Relaxed structures: R-3m KLuS2(10-14) on Fd-3m Si(100)

4 cells of KLuS2(10-14) on 9 of Si(100), with [04-4-1] along [011]; the film is strained by +3.7% and −4.8% in the plane and +0.6% along its normal. The learned potential PET-MAD placed the film on the substrate, for up to three pairs of terminations. DFT then relaxed up to 6 Å on each side of the interface, with the rest of the substrate held and the rest of the film rigid, and the same atoms of each slab alone.

The interface (18 H, 28 K, 28 Lu, 56 S and 153 Si atoms), relaxed in r2SCAN+rVV10:
283
Lattice="11.5209 0 0 0 11.5209 0 0 0 57.6" pbc="T T F"
H 1.923 1.66 7.146
H 5.763 1.66 7.146
H 9.603 1.66 7.146
H 1.923 5.5 7.146
H 5.763 5.5 7.146
H 9.603 5.5 7.146
H 1.923 9.34 7.146
H 5.763 9.34 7.146
H 9.603 9.34 7.146
H 1.915 3.691 8.296
H 5.755 3.691 8.296
H 9.595 3.691 8.296
H 1.915 7.531 8.296
H 5.755 7.531 8.296
H 9.595 7.531 8.296
H 1.915 11.371 8.296
H 5.755 11.371 8.296
H 9.595 11.371 8.296
Si 1.92 2.223 8.52
Si 5.76 2.223 8.52
Si 9.6 2.223 8.52
Si 1.92 6.063 8.52
Si 5.76 6.063 8.52
Si 9.6 6.063 8.52
Si 1.92 9.904 8.52
Si 5.76 9.904 8.52
Si 9.6 9.904 8.52
Si 3.839 1.896 9.811
Si 7.679 1.896 9.811
Si 11.52 1.896 9.811
Si 3.839 5.736 9.811
Si 7.679 5.736 9.811
Si 11.52 5.736 9.811
Si 3.839 9.576 9.811
Si 7.679 9.576 9.811
Si 11.52 9.576 9.811
Si 0 3.818 11.168
Si 3.841 3.818 11.168
Si 7.681 3.818 11.168
Si 0 7.658 11.168
Si 3.841 7.658 11.168
Si 7.681 7.658 11.168
Si 0 11.498 11.168
Si 3.841 11.498 11.168
Si 7.681 11.498 11.168
Si 1.92 0.002 12.524
Si 5.76 0.002 12.524
Si 9.6 0.002 12.524
Si 1.92 3.842 12.524
Si 5.76 3.842 12.524
Si 9.6 3.842 12.524
Si 1.92 7.683 12.524
Si 5.76 7.683 12.524
Si 9.6 7.683 12.524
Si 1.92 1.92 13.878
Si 5.76 1.92 13.878
Si 9.601 1.92 13.878
Si 1.92 5.76 13.878
Si 5.76 5.76 13.878
Si 9.601 5.76 13.878
Si 1.92 9.601 13.878
Si 5.76 9.601 13.878
Si 9.601 9.601 13.878
Si 0 1.92 15.236
Si 3.84 1.92 15.236
Si 7.681 1.92 15.236
Si 0 5.76 15.236
Si 3.84 5.76 15.236
Si 7.681 5.76 15.236
Si 0 9.601 15.236
Si 3.84 9.601 15.236
Si 7.681 9.601 15.236
Si 0 0 16.594
Si 3.84 0 16.594
Si 7.681 0 16.594
Si 0 3.84 16.594
Si 3.84 3.84 16.594
Si 7.681 3.84 16.594
Si 0 7.681 16.594
Si 3.84 7.681 16.594
Si 7.681 7.681 16.594
Si 1.92 0 17.951
Si 5.76 0 17.951
Si 9.601 0 17.951
Si 1.92 3.84 17.951
Si 5.76 3.84 17.951
Si 9.601 3.84 17.951
Si 1.92 7.681 17.951
Si 5.76 7.681 17.951
Si 9.601 7.681 17.951
Si 1.92 1.92 19.309
Si 5.76 1.92 19.309
Si 9.601 1.92 19.309
Si 1.92 5.76 19.309
Si 5.76 5.76 19.309
Si 9.601 5.76 19.309
Si 1.92 9.601 19.309
Si 5.76 9.601 19.309
Si 9.601 9.601 19.309
Si 0 1.92 20.667
Si 3.84 1.92 20.667
Si 7.681 1.92 20.667
Si 0 5.76 20.667
Si 3.84 5.76 20.667
Si 7.681 5.76 20.667
Si 0 9.601 20.667
Si 3.84 9.601 20.667
Si 7.681 9.601 20.667
Si 0 0 22.025
Si 3.84 0 22.025
Si 7.681 0 22.025
Si 0 3.84 22.025
Si 3.84 3.84 22.025
Si 7.681 3.84 22.025
Si 0 7.681 22.025
Si 3.84 7.681 22.025
Si 7.681 7.681 22.025
Si 1.92 0 23.383
Si 5.76 0 23.383
Si 9.601 0 23.383
Si 1.92 3.84 23.383
Si 5.76 3.84 23.383
Si 9.601 3.84 23.383
Si 1.92 7.681 23.383
Si 5.76 7.681 23.383
Si 9.601 7.681 23.383
Si 1.92 1.92 24.74
Si 5.76 1.92 24.74
Si 9.601 1.92 24.74
Si 1.92 5.76 24.74
Si 5.76 5.76 24.74
Si 9.601 5.76 24.74
Si 1.92 9.601 24.74
Si 5.76 9.601 24.74
Si 9.601 9.601 24.74
Si 11.51 1.872 26.007
Si 0.001 9.552 26.033
Si 3.83 1.948 26.139
Si 0.003 5.724 26.059
Si 7.702 5.804 26.122
Si 3.818 9.598 26.114
Si 7.692 9.628 26.116
Si 7.671 1.939 26.154
Si 3.85 5.761 26.172
Si 0.023 3.765 27.331
Si 11.502 11.48 27.302
Si 0.05 7.644 27.391
Si 3.745 0.011 27.46
Si 7.676 3.904 27.505
Si 3.829 7.71 27.529
Si 7.753 7.737 27.512
Si 7.686 11.506 27.546
Si 3.821 3.822 27.661
Si 5.646 0.325 28.797
Si 9.66 3.721 28.755
Si 5.803 8.005 28.808
Si 1.778 11.441 28.771
Si 9.703 11.485 28.772
Si 1.773 3.744 28.901
Si 1.862 7.639 28.859
Si 9.709 7.755 28.889
Si 5.899 4.251 29.021
Si 10.599 5.692 29.496
Si 4.835 2.346 29.757
Si 1.016 1.774 30.048
Si 6.304 9.979 29.994
Si 10.117 1.851 30.074
Si 1.3 5.683 30.136
Si 1.423 9.562 30.104
Si 10.542 9.67 30.067
Si 5.508 6.315 30.371
S 7.017 6.878 32.107
S 1.368 1.494 32.244
K 7.34 3.758 32.176
S 9.94 9.941 32.211
K 10.233 6.848 32.636
K 4.439 0.992 32.676
Lu 10.14 1.226 32.827
S 4.167 4.122 32.764
Lu 1.589 4.186 32.843
Lu 7.25 9.679 32.753
Lu 4.362 6.709 32.941
S 4.654 9.43 33.048
S 7.52 0.798 33.066
S 10.379 3.835 33.111
K 1.58 9.89 33.123
S 1.752 6.818 33.222
S 10.365 0.943 35.439
S 7.477 9.536 35.401
S 1.642 3.88 35.493
K 7.627 6.432 35.555
S 4.579 6.733 35.572
K 1.917 0.844 35.747
Lu 7.631 0.761 35.72
K 4.757 3.647 35.726
Lu 10.495 3.687 35.735
Lu 4.774 9.399 35.737
K 10.524 9.396 35.717
Lu 1.857 6.553 35.797
S 4.961 0.559 35.951
S 7.824 3.416 35.962
S 10.679 6.371 35.973
S 2.081 9.268 36.023
S 7.714 0.688 38.417
S 10.594 3.568 38.417
S 1.953 6.448 38.417
S 4.833 9.329 38.417
Lu 5.016 0.522 38.638
K 10.777 0.52 38.637
K 2.136 3.401 38.637
Lu 7.896 3.402 38.638
K 5.016 6.281 38.637
Lu 10.776 6.283 38.638
Lu 2.135 9.163 38.638
K 7.897 9.161 38.637
S 2.319 0.355 38.861
S 5.2 3.235 38.861
S 8.08 6.115 38.861
S 10.96 8.995 38.861
S 5.059 0.463 41.319
S 7.939 3.343 41.319
S 10.819 6.223 41.319
S 2.179 9.103 41.319
Lu 2.361 0.297 41.541
K 8.122 0.295 41.539
Lu 5.241 3.177 41.541
K 11.002 3.175 41.539
K 2.361 6.056 41.539
Lu 8.121 6.057 41.541
K 5.242 8.936 41.539
Lu 11.001 8.938 41.541
S 11.185 0.13 41.764
S 2.545 3.01 41.764
S 5.425 5.89 41.764
S 8.305 8.77 41.764
S 2.404 0.237 44.222
S 5.284 3.118 44.222
S 8.164 5.998 44.222
S 11.044 8.878 44.222
K 5.467 0.07 44.442
Lu 11.227 0.072 44.443
Lu 2.586 2.952 44.443
K 8.347 2.95 44.442
Lu 5.466 5.832 44.443
K 11.227 5.83 44.442
K 2.587 8.71 44.442
Lu 8.346 8.712 44.443
S 11.411 2.785 44.666
S 2.77 5.665 44.666
S 5.65 8.545 44.666
S 8.53 11.425 44.666
S 11.283 0.021 47.142
S 2.643 2.902 47.142
S 5.523 5.782 47.142
S 8.403 8.662 47.142
K 5.684 2.742 47.368
Lu 11.485 2.698 47.352
Lu 2.844 5.578 47.352
K 8.564 5.622 47.368
Lu 5.724 8.458 47.352
K 11.444 8.502 47.368
Lu 8.604 11.338 47.352
K 2.804 11.382 47.368
S 8.759 2.546 47.456
S 0.119 5.426 47.456
S 2.999 8.307 47.456
S 5.879 11.187 47.456
Lu 8.711 2.591 50.018
S 11.452 2.736 50.029
Lu 0.07 5.471 50.018
S 2.811 5.616 50.029
Lu 2.95 8.351 50.018
S 5.691 8.496 50.029
Lu 5.831 11.231 50.018
S 8.572 11.377 50.029
S 6.126 2.297 50.462
K 3.014 2.533 50.468
S 9.006 5.178 50.462
K 5.895 5.413 50.468
S 0.365 8.058 50.462
K 8.775 8.293 50.468
S 3.245 10.938 50.462
K 0.134 11.174 50.468

The strained slab of R-3m KLuS2(10-14) alone (28 K, 28 Lu and 56 S atoms), relaxed in r2SCAN+rVV10:
112
Lattice="11.5209 0 0 0 11.5209 0 0 0 32" pbc="T T F"
K 4.542 0.999 7.052
S 1.415 1.244 7.077
K 7.422 3.88 7.054
S 4.296 4.124 7.078
K 10.302 6.76 7.054
S 7.177 7.004 7.08
K 1.661 9.638 7.061
S 10.056 9.885 7.078
S 7.627 0.793 7.522
Lu 10.35 0.95 7.531
S 10.507 3.673 7.522
Lu 1.709 3.829 7.531
S 1.867 6.553 7.522
Lu 4.59 6.71 7.532
S 4.747 9.434 7.522
Lu 7.47 9.591 7.532
S 10.316 0.984 10.08
S 1.676 3.863 10.08
S 4.556 6.744 10.081
S 7.436 9.625 10.081
K 1.882 0.778 10.181
Lu 7.596 0.823 10.201
K 4.763 3.659 10.181
Lu 10.477 3.703 10.201
K 7.642 6.541 10.186
Lu 1.836 6.582 10.201
K 10.522 9.42 10.183
Lu 4.716 9.463 10.201
S 4.93 0.61 10.409
S 7.81 3.49 10.409
S 10.69 6.37 10.409
S 2.05 9.25 10.409
S 7.676 0.733 12.881
S 10.556 3.613 12.881
S 1.915 6.494 12.881
S 4.796 9.374 12.881
Lu 4.978 0.568 13.102
K 10.739 0.566 13.101
K 2.098 3.446 13.101
Lu 7.858 3.448 13.102
K 4.978 6.326 13.101
Lu 10.738 6.328 13.102
Lu 2.098 9.208 13.102
K 7.859 9.206 13.101
S 2.281 0.4 13.325
S 5.162 3.28 13.325
S 8.042 6.161 13.325
S 10.922 9.041 13.325
S 5.021 0.508 15.783
S 7.901 3.388 15.783
S 10.781 6.268 15.783
S 2.141 9.149 15.783
Lu 2.323 0.342 16.005
K 8.084 0.34 16.003
Lu 5.203 3.223 16.005
K 10.964 3.221 16.003
K 2.324 6.101 16.003
Lu 8.083 6.103 16.005
K 5.204 8.981 16.003
Lu 10.963 8.983 16.005
S 11.147 0.175 16.228
S 2.507 3.055 16.228
S 5.387 5.935 16.228
S 8.267 8.816 16.228
S 2.366 0.283 18.686
S 5.246 3.163 18.686
S 8.126 6.043 18.686
S 11.007 8.923 18.686
K 5.429 0.115 18.906
Lu 11.189 0.117 18.907
Lu 2.548 2.997 18.907
K 8.309 2.995 18.906
Lu 5.428 5.878 18.907
K 11.189 5.875 18.906
K 2.549 8.756 18.906
Lu 8.308 8.758 18.907
S 11.373 2.83 19.13
S 2.732 5.71 19.13
S 5.612 8.59 19.13
S 8.492 11.47 19.13
S 11.245 0.067 21.607
S 2.605 2.947 21.607
S 5.485 5.827 21.607
S 8.365 8.707 21.607
Lu 11.447 2.743 21.817
K 5.646 2.787 21.832
Lu 2.806 5.623 21.817
K 8.526 5.667 21.832
Lu 5.686 8.504 21.817
K 11.406 8.547 21.832
K 2.766 11.428 21.832
Lu 8.566 11.384 21.817
S 8.721 2.591 21.92
S 0.081 5.471 21.92
S 2.961 8.352 21.92
S 5.841 11.232 21.92
Lu 8.673 2.636 24.482
S 11.414 2.781 24.493
Lu 0.032 5.516 24.482
S 2.773 5.661 24.493
Lu 2.912 8.396 24.482
S 5.653 8.542 24.493
Lu 5.793 11.277 24.482
S 8.534 11.422 24.493
S 6.088 2.343 24.926
K 2.976 2.578 24.932
S 8.968 5.223 24.926
K 5.856 5.458 24.932
S 0.327 8.103 24.926
K 8.737 8.339 24.932
S 3.207 10.983 24.926
K 0.096 11.219 24.932
